Relaxed structures from a DFT study of these cases:
- Al on In's site with added H near the interface of amorphous Al2O3 on amorphous In3GaZn2O8
- Al on In's site near the interface of amorphous Al2O3 on amorphous In3GaZn2O8

They can include metastable forms and reference structures, such as a clean host or a free molecule. Learned potentials proposed many of the starting structures, and made any amorphous part.

A periodic cell (Al53Ga10HIn29O158Zn20, charge +1), relaxed in r2SCAN:
271
Lattice="11 0 0 0 11 0 0 0 26.1985" pbc="T T T"
O 7.532 9.461 0.246
O 0.329 10.043 0.208
In 8.242 3.505 0.408
O 5.542 7.136 0.638
In 2.548 3.726 0.663
Zn 6.942 0.224 0.831
Zn 3.601 0.317 0.785
Ga 5.729 5.248 1.071
O 9.194 5.174 1.053
In 3.461 7.429 1.111
In 9.387 9.087 1.081
O 5.968 3.18 1.168
O 1.307 7.703 1.169
O 3.849 5.196 1.43
In 0.069 6.006 1.44
Zn 0.048 2.406 1.632
O 9.182 2.222 1.715
O 3.271 9.649 1.744
O 3.292 2.015 1.932
Zn 1.336 9.69 1.953
O 1.033 3.955 2.296
O 5.834 0.089 2.441
O 9.42 7.482 2.42
O 0.862 0.765 2.549
O 8.833 10.515 2.55
In 5.327 2.106 2.809
O 6.492 5.601 2.808
Zn 8.429 5.725 2.76
O 3.918 7.242 3.177
Zn 4.123 5.166 3.425
Ga 10.314 0.075 3.479
Ga 2.322 1.51 3.477
Zn 8.869 2.721 3.534
O 0.536 6.487 3.638
O 0.223 9.416 3.614
In 4.272 9.425 3.581
O 7.163 1.954 3.931
O 9.437 4.489 4.048
Ga 10.166 7.724 4.127
In 7.247 10.666 4.136
O 4.704 3.502 4.243
O 6.131 8.883 4.241
O 3.508 0.328 4.292
In 0.638 4.414 4.348
Zn 2.285 7.086 4.277
O 10.076 1.494 4.578
In 6.375 6.843 4.643
O 2.643 5.26 4.818
O 1.78 2.552 4.907
O 8.512 7.084 5.011
O 2.917 8.665 5.237
Zn 1.163 9.458 5.343
O 8.837 10.132 5.528
In 6.351 2.846 5.64
O 6.842 4.96 5.793
O 6.311 0.46 5.948
O 10.805 8.097 5.911
Zn 4.29 0.483 6.048
In 3.197 3.833 6.139
In 8.962 4.968 6.092
In 9.242 1 6.433
O 0.123 4.811 6.372
O 5.174 6.883 6.371
Zn 1.216 1.591 6.555
O 4.566 2.347 6.65
O 8.208 2.902 6.699
In 8.802 8.376 6.816
O 1.124 10.66 6.8
Zn 0.336 6.576 7.092
In 3.844 8.222 7.121
Zn 5.94 5.456 7.483
O 10.656 1.895 7.604
O 4.26 10.264 7.591
O 9.342 6.423 7.667
O 2.196 2.818 7.779
O 1.68 7.809 7.938
In 6.433 10.706 7.935
O 4.147 4.734 7.963
O 7.099 8.688 7.95
Ga 0.843 9.532 8.175
O 8.379 0.489 8.287
In 4.147 2.567 8.733
In 7.915 2.68 8.798
O 6.039 1.694 8.941
O 10.113 9.232 8.852
In 0.466 3.146 9.027
O 6.962 4.656 9.024
O 4.291 7.96 9.212
Zn 8.728 5.593 9.335
O 9.552 3.838 9.676
In 3.795 5.502 9.828
O 1.726 9.814 9.823
In 3.902 10.064 9.819
In 6.427 8.049 9.892
In 9.475 0.065 10.011
O 3.401 1.087 9.99
Zn 1.773 7.819 9.96
O 6.002 10.191 10.074
O 1.936 4.118 10.296
O 8.261 7.183 10.349
O 10.944 1.472 10.409
Ga 9.816 8.091 10.4
Zn 1.64 0.677 10.645
O 4.594 3.584 10.649
O 0.161 6.907 10.605
Zn 6.17 1.1 10.825
O 8.102 1.517 10.773
O 5.501 6.247 10.902
Zn 6.419 4.529 11.036
O 2.755 6.741 11.166
Ga 3.041 3.094 11.604
O 9.706 9.557 11.573
In 9.35 2.825 11.756
In 1.187 5.518 11.901
O 3.757 9.51 12.041
O 6.257 8.502 12.222
O 2.189 1.613 12.296
O 7.769 4.185 12.33
In 4.433 7.368 12.299
O 10.906 3.95 12.379
O 5.489 1.104 12.625
H 7.123 8.183 12.645
O 2.913 4.47 12.803
Zn 5.496 10.213 12.877
O 10.073 1.442 13.314
Ga 9.734 9.117 13.385
Ga 0.9 1.505 13.578
In 2.392 9.393 13.615
O 8.231 8.066 13.736
O 0.474 8.418 13.748
O 0.742 5.732 14.018
O 3.415 7.519 14.017
Ga 5.876 2.077 14.102
O 5.613 3.902 14.064
Al 7.502 4.212 14.103
Al 10.93 4.207 14.103
Zn 3.822 4.558 14.405
O 1.421 0.006 14.502
O 7.652 2.433 14.496
O 0.955 2.937 14.737
O 6.331 10.153 14.706
O 9.345 4.533 14.765
O 9.524 10.102 14.945
Al 0.64 7.137 14.982
Al 7.118 8.59 14.984
In 9.14 1.167 15.221
O 7.23 5.656 15.252
O 3.047 9.383 15.691
O 5.197 1.527 15.805
Al 8.917 5.904 15.829
O 4.061 5.829 15.94
O 10.079 7.279 15.855
Al 3.611 7.654 15.859
O 5.726 7.72 15.857
Al 6.104 0.035 16.235
O 1.881 6.893 16.188
Al 1.831 10.552 16.233
O 3.026 3.565 16.251
Al 5.797 5.863 16.343
Al 9.748 9.023 16.348
Al 1.221 2.675 16.497
O 7.996 8.626 16.593
O 10.387 2.107 16.681
Al 2.353 5.215 16.705
O 7.752 0.449 16.75
O 2.05 1.17 16.857
Al 4.55 2.847 16.893
O 0.323 9.715 16.93
O 0.643 4.34 17.04
O 5.754 4.163 17.144
O 8.858 5.11 17.403
O 5.469 9.855 17.392
Al 9.763 3.56 17.471
Al 6.497 8.288 17.531
O 3.863 7.775 17.845
O 8.039 2.865 17.888
O 6.619 6.431 17.922
Al 7.256 4.437 18.081
O 2.593 10.29 18.202
Al 7.884 1.199 18.344
O 4.229 2.028 18.405
Al 4.075 9.431 18.368
O 2.542 5.326 18.453
Al 2.548 1.156 18.697
Al 0.847 9.639 18.67
O 1.422 2.59 18.803
Al 2.721 6.982 18.957
Al 1.105 4.391 19.104
O 6.454 0.588 19.181
O 10.192 3.504 19.225
O 1.336 8.019 19.163
O 10.142 9.102 19.241
O 9.323 0.87 19.339
O 6.801 8.549 19.265
O 0.013 5.768 19.434
O 0.783 0.217 19.569
Al 10.881 1.851 19.555
Al 7.198 6.805 19.691
O 7.491 4.789 19.831
Al 10.658 7.456 19.904
Al 5.076 1.571 19.954
Al 9.419 5.062 19.998
O 8.911 6.834 20.034
O 4.509 9.386 20.15
Al 6.359 10.011 20.316
Al 9.465 10.35 20.262
O 3.356 0.921 20.377
O 3.418 6.799 20.558
O 1.813 4.33 20.907
O 5.909 6.413 20.872
O 5.907 2.867 20.952
O 7.959 10.222 21.079
O 0.42 1.912 21.288
Al 6.096 4.662 21.335
Al 4.804 7.79 21.317
O 5.549 0.401 21.398
Al 0.931 0.198 21.485
Al 3.781 10.532 21.485
O 0.14 7.441 21.619
O 2.074 9.849 21.553
O 9.816 4.646 21.658
Al 2.918 5.517 21.656
O 10.396 10.393 21.74
O 6.141 8.817 21.976
Al 1.349 3.109 22.102
O 4.333 4.583 22.21
Al 6.479 1.712 22.308
Al 1.683 8.17 22.402
Al 0.088 5.772 22.551
O 3.596 8.268 22.601
O 8.144 2.292 22.702
Al 7.535 9.586 22.671
O 7.154 4.861 22.832
O 1.862 6.314 22.82
O 2.738 2.412 23.009
Al 8.79 4.092 22.998
O 3.962 10.922 23.302
O 0.992 0.417 23.441
O 0.621 4.056 23.35
Al 10.42 9.99 23.443
Al 4.109 3.41 23.529
O 8.947 8.893 23.484
O 7.008 0.085 23.587
O 5.56 2.405 23.692
O 9.784 5.89 23.782
Al 2.627 0.859 23.896
O 0.715 8.8 23.869
O 4.958 6.413 24.09
Al 4.097 7.883 24.229
Al 8.496 1.473 24.269
Al 6.508 5.746 24.252
Al 9.197 7.373 24.436
Al 5.384 10.784 24.367
O 9.804 0.31 24.576
O 9.316 3.356 24.617
O 5.337 9.078 24.832
O 7.503 7.101 24.856
Al 0.046 3.831 24.98
O 3.97 3.375 25.311
Al 0.506 0.587 25.376
O 2.771 8.017 25.361
O 2.326 0.597 25.571
Al 5.656 2.579 25.605
O 6.555 4.582 25.585
Al 0.979 8.383 25.635
O 7.43 1.773 25.669
O 5.16 0.754 25.839
O 10.222 7.749 25.812
Al 6.502 8.195 25.846
O 0.439 2.313 25.869
O 0.98 4.936 25.993

A periodic cell (Al53Ga10HIn29O158Zn20, charge +1), relaxed in r2SCAN:
271
Lattice="11 0 0 0 11 0 0 0 26.1985" pbc="T T T"
O 0.333 10.04 0.205
O 7.528 9.448 0.251
In 8.251 3.489 0.396
O 5.547 7.125 0.644
In 2.551 3.711 0.662
Zn 6.928 0.212 0.818
Zn 3.599 0.31 0.777
Ga 5.731 5.236 1.068
O 9.202 5.155 1.052
In 3.462 7.417 1.104
In 9.387 9.081 1.081
O 5.969 3.168 1.167
O 1.308 7.694 1.165
O 3.852 5.18 1.435
In 0.074 5.994 1.434
Zn 0.053 2.385 1.631
O 9.185 2.211 1.715
O 3.274 9.642 1.741
O 3.297 2.001 1.941
Zn 1.338 9.688 1.945
O 1.04 3.933 2.301
O 5.84 0.079 2.444
O 9.423 7.467 2.416
O 0.869 0.751 2.567
O 8.843 10.503 2.559
In 5.332 2.097 2.811
O 6.499 5.583 2.807
Zn 8.438 5.704 2.754
O 3.928 7.23 3.17
Zn 4.125 5.148 3.428
Ga 10.317 0.061 3.498
Ga 2.333 1.495 3.491
Zn 8.875 2.713 3.53
O 0.544 6.465 3.632
O 0.227 9.399 3.609
In 4.286 9.42 3.568
O 7.17 1.943 3.937
O 9.443 4.477 4.057
Ga 10.178 7.704 4.116
In 7.257 10.658 4.136
O 6.141 8.876 4.243
O 3.53 0.32 4.306
O 4.708 3.485 4.258
Zn 2.295 7.067 4.261
In 0.644 4.396 4.354
O 10.081 1.493 4.587
In 6.386 6.832 4.628
O 2.646 5.243 4.829
O 1.788 2.535 4.925
O 8.524 7.072 5.014
O 2.925 8.651 5.217
Zn 1.171 9.445 5.326
O 8.865 10.132 5.521
In 6.362 2.829 5.646
O 6.856 4.941 5.788
O 10.824 8.074 5.901
O 6.333 0.445 5.964
Zn 4.31 0.463 6.067
In 3.213 3.81 6.147
In 8.967 4.967 6.101
O 5.178 6.859 6.344
In 9.239 1.004 6.439
O 0.119 4.791 6.385
Zn 1.227 1.571 6.576
O 4.587 2.328 6.679
O 8.213 2.897 6.731
In 8.833 8.375 6.796
O 1.198 10.638 6.787
Zn 0.346 6.559 7.1
In 3.841 8.199 7.085
Zn 5.94 5.436 7.462
O 4.302 10.225 7.614
O 10.674 1.81 7.661
O 9.347 6.426 7.689
O 2.205 2.804 7.794
O 1.687 7.79 7.937
O 7.11 8.661 7.91
O 4.16 4.717 7.966
In 6.444 10.676 7.954
Ga 0.876 9.524 8.161
O 8.373 0.47 8.286
In 4.16 2.555 8.76
In 7.892 2.677 8.824
O 10.129 9.237 8.815
O 6.041 1.628 8.994
In 0.475 3.145 9.039
O 6.962 4.676 9.036
O 4.298 7.874 9.146
Zn 8.749 5.593 9.364
O 9.551 3.828 9.677
In 3.818 5.562 9.806
In 6.424 7.944 9.782
O 1.74 9.806 9.814
In 3.928 9.998 9.848
In 9.542 0.104 9.965
O 3.456 1.029 9.981
Zn 1.766 7.82 9.971
O 6.042 10.035 10.184
O 1.935 4.144 10.299
O -0.001 1.486 10.436
O 8.268 7.2 10.406
Ga 9.829 8.116 10.364
Zn 1.7 0.689 10.645
O 4.594 3.625 10.64
O 0.151 6.91 10.596
O 8.13 1.51 10.767
Zn 6.214 1.018 10.864
O 5.528 6.308 10.936
Zn 6.401 4.548 11.054
O 2.767 6.752 11.166
O 9.753 9.595 11.527
Ga 3.044 3.16 11.613
In 9.346 2.831 11.777
In 1.194 5.543 11.916
O 3.759 9.47 12.01
O 2.225 1.659 12.294
O 7.763 4.204 12.33
O 10.899 3.971 12.382
In 4.409 7.302 12.423
O 5.503 1.038 12.635
O 2.948 4.533 12.808
H 8.059 7.671 12.871
Zn 5.489 10.141 12.922
O 6.086 8.28 13.081
O 10.088 1.432 13.299
Ga 9.898 9.243 13.334
Ga 0.915 1.539 13.56
In 2.433 9.426 13.615
O 8.47 8 13.688
O 0.533 8.443 13.719
O 0.729 5.75 14.013
O 3.221 7.48 14.05
Ga 5.898 2.017 14.113
O 5.604 3.848 14.058
Al 7.481 4.211 14.107
Al 10.905 4.237 14.109
Zn 3.809 4.484 14.443
O 1.423 0.03 14.48
O 7.671 2.428 14.478
O 0.946 2.965 14.726
Al 6.883 8.498 14.701
O 6.421 10.239 14.73
O 9.314 4.569 14.753
O 9.542 10.12 14.89
Al 0.686 7.162 14.972
In 9.145 1.165 15.221
O 7.191 5.701 15.207
O 3.033 9.396 15.699
O 5.243 1.524 15.839
Al 8.887 5.965 15.808
O 10.104 7.293 15.821
O 4.02 5.804 15.935
Al 3.574 7.647 15.869
O 5.608 7.715 15.859
O 3.019 3.545 16.25
O 1.851 6.89 16.245
Al 1.801 10.554 16.223
Al 6.17 0.032 16.265
Al 5.758 5.873 16.33
Al 9.686 9.012 16.279
O 7.936 8.531 16.391
Al 1.208 2.677 16.487
O 10.38 2.125 16.665
Al 2.341 5.209 16.715
O 7.825 0.417 16.794
O 2.023 1.169 16.854
Al 4.556 2.839 16.896
O 0.276 9.723 16.905
O 0.638 4.338 17.038
O 5.747 4.169 17.124
O 8.846 5.132 17.37
Al 6.503 8.296 17.442
O 5.467 9.86 17.381
Al 9.762 3.586 17.453
O 3.83 7.774 17.847
O 8.035 2.882 17.867
O 6.612 6.43 17.891
Al 7.251 4.459 18.056
O 2.573 10.288 18.197
Al 4.064 9.43 18.341
Al 7.899 1.225 18.358
O 4.212 2.031 18.406
O 2.534 5.316 18.463
Al 0.814 9.64 18.645
Al 2.533 1.152 18.692
O 1.413 2.591 18.81
Al 2.688 6.984 18.948
Al 1.094 4.391 19.108
O 6.452 0.608 19.164
O 10.184 3.514 19.214
O 1.308 8.027 19.158
O 6.819 8.565 19.196
O 10.118 9.109 19.238
O 9.318 0.899 19.369
O 0.004 5.772 19.438
O 0.766 0.214 19.565
Al 10.877 1.862 19.56
Al 7.187 6.827 19.652
O 7.483 4.792 19.812
Al 5.065 1.574 19.945
Al 10.642 7.463 19.9
Al 9.407 5.067 19.995
O 8.897 6.837 20.027
O 4.512 9.388 20.13
Al 6.362 10.011 20.274
Al 9.464 10.363 20.259
O 3.346 0.919 20.375
O 3.393 6.808 20.55
O 5.897 6.421 20.834
O 5.897 2.873 20.943
O 1.802 4.332 20.911
O 7.952 10.221 21.062
O 0.42 1.91 21.291
Al 6.097 4.673 21.31
Al 4.791 7.794 21.29
O 5.549 0.401 21.383
Al 0.93 0.193 21.477
Al 3.783 10.531 21.472
Al 2.911 5.521 21.649
O 0.131 7.441 21.616
O 2.075 9.847 21.553
O 9.807 4.643 21.654
O 10.392 10.394 21.74
O 6.138 8.808 21.951
Al 1.35 3.107 22.103
O 4.331 4.593 22.203
Al 6.469 1.719 22.291
Al 1.68 8.166 22.392
Al 0.084 5.769 22.544
O 3.598 8.259 22.594
Al 7.528 9.577 22.649
O 8.136 2.286 22.696
O 7.149 4.862 22.819
O 1.856 6.313 22.819
O 2.742 2.414 23.007
Al 8.783 4.084 22.992
O 0.618 4.053 23.349
O 3.965 10.918 23.294
O 0.994 0.417 23.442
Al 10.411 9.978 23.436
Al 4.111 3.417 23.523
O 8.937 8.884 23.472
O 7.01 0.074 23.582
O 5.559 2.405 23.686
O 9.785 5.886 23.781
Al 2.631 0.858 23.889
O 0.712 8.797 23.865
O 4.952 6.398 24.112
Al 6.507 5.735 24.247
Al 4.095 7.873 24.221
Al 8.479 1.445 24.253
Al 9.193 7.369 24.43
Al 5.385 10.773 24.358
O 9.799 0.297 24.569
O 9.312 3.352 24.611
O 5.338 9.067 24.826
O 7.502 7.09 24.855
Al 0.043 3.824 24.976
O 3.972 3.371 25.309
Al 0.506 0.581 25.36
O 2.771 8.013 25.358
O 2.328 0.6 25.565
Al 5.657 2.573 25.598
O 6.559 4.568 25.581
Al 0.978 8.379 25.629
O 7.428 1.761 25.663
O 5.161 0.744 25.834
O 10.219 7.748 25.808
Al 6.5 8.183 25.843
O 0.432 2.303 25.867
O 0.983 4.921 25.994

A periodic cell (Al53Ga10HIn29O158Zn20, charge +1), relaxed in r2SCAN:
271
Lattice="11 0 0 0 11 0 0 0 26.1985" pbc="T T T"
O 0.323 10.071 0.208
O 7.529 9.475 0.255
In 8.231 3.515 0.403
O 5.53 7.162 0.623
In 2.553 3.747 0.655
Zn 6.919 0.242 0.8
Zn 3.587 0.343 0.77
O 9.217 5.181 1.014
Ga 5.725 5.275 1.054
In 3.455 7.457 1.103
In 9.389 9.112 1.085
O 5.974 3.196 1.159
O 1.304 7.735 1.156
O 3.85 5.217 1.433
In 0.086 6.024 1.423
Zn 0.048 2.4 1.629
O 9.177 2.234 1.707
O 3.272 9.679 1.74
O 3.299 2.034 1.921
Zn 1.334 9.726 1.954
O 1.036 3.961 2.28
O 5.86 0.114 2.438
O 9.457 7.488 2.411
O 0.87 0.782 2.582
O 8.867 10.517 2.587
Zn 8.457 5.73 2.719
In 5.335 2.124 2.804
O 6.522 5.64 2.771
O 3.943 7.27 3.165
Zn 4.14 5.199 3.432
Ga 10.329 0.087 3.542
Ga 2.349 1.534 3.479
Zn 8.881 2.745 3.522
O 0.591 6.5 3.615
O 0.26 9.436 3.643
In 4.303 9.465 3.559
O 7.173 1.984 3.943
O 9.447 4.518 4.027
Ga 10.225 7.731 4.111
In 7.282 10.707 4.142
O 4.719 3.531 4.229
O 6.164 8.935 4.235
O 3.58 0.384 4.288
In 0.662 4.428 4.327
Zn 2.328 7.122 4.294
O 10.062 1.534 4.604
In 6.436 6.899 4.59
O 1.795 2.573 4.9
O 2.668 5.291 4.85
O 8.569 7.139 5.021
O 2.969 8.725 5.216
Zn 1.204 9.501 5.378
In 6.341 2.896 5.63
O 8.9 10.192 5.552
O 6.871 5.01 5.718
O 10.894 8.088 5.896
O 6.382 0.507 5.988
Zn 4.34 0.512 6.06
In 8.98 5.022 6.072
In 3.181 3.869 6.186
O 0.122 4.834 6.327
O 5.163 6.92 6.276
In 9.166 1.081 6.462
Zn 1.215 1.573 6.527
O 4.563 2.38 6.654
O 8.145 2.979 6.789
In 8.945 8.433 6.818
O 1.301 10.646 6.882
Zn 0.427 6.562 7.067
In 3.907 8.273 7.101
Zn 5.858 5.476 7.34
O 10.654 1.926 7.539
O 4.346 10.304 7.639
O 2.156 2.832 7.743
O 9.396 6.45 7.678
O 1.83 7.749 7.878
O 7.196 8.756 7.896
In 6.46 10.772 7.992
O 4.214 4.71 8.147
Ga 1.017 9.471 8.236
O 8.373 0.562 8.375
In 4.019 2.564 8.74
O 10.245 9.171 8.765
In 7.776 2.784 8.877
O 5.963 1.69 8.962
O 6.846 4.904 8.998
In 0.407 3.023 9.086
O 4.409 7.998 9.213
Zn 8.71 5.609 9.283
O 9.462 3.846 9.711
Zn 2.356 7.444 9.793
In 6.591 8.097 9.752
O 1.903 9.632 9.875
In 4.032 10.08 9.903
In 9.336 0.106 10.123
O 3.337 1.061 10.055
In 4.92 5.207 10.122
Ga 10.219 8.061 10.301
O 6.146 10.111 10.255
O 10.918 1.359 10.386
O 1.871 3.717 10.39
O 8.55 7.235 10.422
O 0.58 6.896 10.606
Zn 1.544 0.434 10.654
O 4.685 3.247 10.785
O 7.975 1.668 10.879
Zn 5.969 1.552 10.956
O 3.255 6.268 11.075
O 6.045 6.68 11.262
O 10.006 9.578 11.446
Ga 3.024 2.733 11.579
In 1.432 5.282 11.83
In 9.207 2.977 11.86
O 3.897 9.467 12.11
Zn 7.889 6.514 12.211
O 2.13 1.262 12.345
O 10.855 3.961 12.421
In 4.456 7.377 12.424
O 7.956 4.635 12.576
O 5.337 1.15 12.731
O 2.866 4.053 12.866
Zn 5.439 10.272 13.075
Ga 10.004 9.112 13.222
O 9.993 1.361 13.293
O 8.542 7.972 13.376
Ga 0.819 1.439 13.582
In 2.439 9.456 13.647
O 6.028 8.262 13.679
O 0.597 8.393 13.729
O 0.861 5.676 13.985
O 3.245 7.477 14.041
Al 10.941 4.22 14.146
Ga 5.875 2.106 14.175
O 5.634 3.934 14.188
Al 7.49 4.267 14.242
O 7.687 2.467 14.407
Zn 3.764 4.445 14.412
H 5.629 8.006 14.607
Al 7.57 8.943 14.56
O 1.263 10.928 14.559
O 0.891 2.866 14.737
O 6.608 10.472 14.677
O 9.316 9.934 14.791
Al 0.709 7.087 14.935
O 9.411 4.519 14.979
In 9.12 1.158 15.217
O 7.23 5.692 15.353
O 3.022 9.38 15.712
O 10.115 7.268 15.799
O 5.253 1.559 15.889
O 3.947 5.726 15.917
Al 8.914 5.944 15.942
Al 3.527 7.604 15.917
O 5.437 7.636 15.985
Al 6.186 0.081 16.295
O 2.962 3.495 16.293
O 1.819 6.874 16.258
Al 9.725 8.966 16.297
Al 1.781 10.521 16.265
Al 5.693 5.838 16.368
O 7.935 8.53 16.357
Al 1.191 2.638 16.503
O 10.357 2.073 16.701
Al 2.302 5.172 16.718
O 7.859 0.41 16.811
O 2.009 1.135 16.873
Al 4.507 2.844 16.946
O 0.233 9.719 16.916
O 0.598 4.318 17.014
O 5.691 4.17 17.203
O 5.437 9.864 17.321
Al 9.763 3.596 17.418
Al 6.457 8.274 17.382
O 8.868 5.171 17.522
O 8.013 2.902 17.814
O 6.606 6.417 17.911
O 3.756 7.765 17.882
Al 7.226 4.473 18.09
O 2.538 10.258 18.203
Al 4.046 9.419 18.327
Al 7.894 1.257 18.365
O 4.171 2.008 18.434
O 2.489 5.307 18.467
Al 2.497 1.136 18.714
Al 0.783 9.638 18.671
O 1.393 2.591 18.802
Al 2.629 6.973 18.972
O 6.43 0.621 19.133
Al 1.063 4.385 19.132
O 6.788 8.584 19.142
O 10.169 3.515 19.201
O 1.255 8.022 19.171
O 10.082 9.12 19.241
O 9.293 0.921 19.389
O 10.986 5.778 19.452
O 0.744 0.223 19.559
Al 10.854 1.872 19.555
Al 7.155 6.857 19.644
O 7.456 4.767 19.846
Al 10.602 7.466 19.914
Al 5.036 1.567 19.962
Al 9.376 5.069 19.964
O 8.862 6.846 20.02
O 4.493 9.39 20.113
Al 6.338 10.012 20.253
Al 9.439 10.379 20.264
O 3.304 0.908 20.399
O 3.357 6.812 20.563
O 5.868 6.426 20.815
O 1.785 4.335 20.918
O 5.87 2.865 20.952
O 7.924 10.222 21.047
O 0.403 1.923 21.284
Al 6.089 4.674 21.299
Al 4.767 7.792 21.285
O 5.531 0.393 21.364
Al 0.914 0.208 21.482
O 2.038 9.841 21.539
Al 3.755 10.509 21.477
O 9.786 4.665 21.637
O 0.092 7.456 21.628
Al 2.89 5.523 21.662
O 10.369 10.417 21.739
O 6.124 8.801 21.926
Al 1.327 3.114 22.11
O 4.318 4.604 22.201
Al 6.462 1.706 22.296
Al 1.651 8.178 22.392
Al 0.056 5.78 22.536
O 3.582 8.296 22.584
Al 7.498 9.588 22.64
O 8.124 2.308 22.685
O 7.129 4.882 22.814
O 1.83 6.33 22.817
O 2.726 2.438 23.011
Al 8.766 4.113 22.98
O 0.589 4.068 23.344
O 3.946 10.934 23.288
O 0.985 0.441 23.429
Al 10.383 9.996 23.435
Al 4.105 3.428 23.517
O 8.912 8.904 23.468
O 6.979 0.094 23.551
O 5.545 2.407 23.682
O 9.758 5.896 23.778
Al 2.619 0.88 23.883
O 0.693 8.825 23.862
O 4.938 6.434 24.083
Al 6.49 5.765 24.235
Al 4.088 7.911 24.213
Al 8.504 1.514 24.255
Al 5.37 10.806 24.35
Al 9.181 7.387 24.428
O 9.79 0.325 24.562
O 9.297 3.363 24.601
O 5.338 9.099 24.812
O 7.489 7.115 24.85
Al 0.027 3.851 24.977
O 3.971 3.398 25.303
O 2.765 8.053 25.349
Al 0.494 0.606 25.355
O 2.315 0.624 25.558
Al 5.651 2.598 25.591
O 6.545 4.599 25.57
Al 0.97 8.413 25.625
O 7.421 1.786 25.651
O 5.152 0.769 25.83
O 10.21 7.779 25.799
Al 6.496 8.218 25.835
O 0.414 2.327 25.862
O 0.986 4.95 25.978
